Relaxed structures: CuZnH3

Hydrostatic pressure was applied to CuZnH3. The atoms and the lattice relaxed at each pressure.

CuZnH3 (Pm-3m), at 3 GPa, relaxed in PBE (GPAW):
{"group": "Pm-3m", "cell": {"a": 3.479}, "sites": [["Cu", "1a", 0, 0, 0], ["H", "3c", 0, 0.5, 0.5], ["Zn", "1b", 0.5, 0.5, 0.5]]}

CuZnH3 (Pm-3m), at 6 GPa, relaxed in PBE (GPAW):
{"group": "Pm-3m", "cell": {"a": 3.44}, "sites": [["Cu", "1a", 0, 0, 0], ["H", "3c", 0, 0.5, 0.5], ["Zn", "1b", 0.5, 0.5, 0.5]]}

CuZnH3 (Pm-3m), at 12 GPa, relaxed in PBE (GPAW):
{"group": "Pm-3m", "cell": {"a": 3.376}, "sites": [["Cu", "1a", 0, 0, 0], ["H", "3c", 0, 0.5, 0.5], ["Zn", "1b", 0.5, 0.5, 0.5]]}
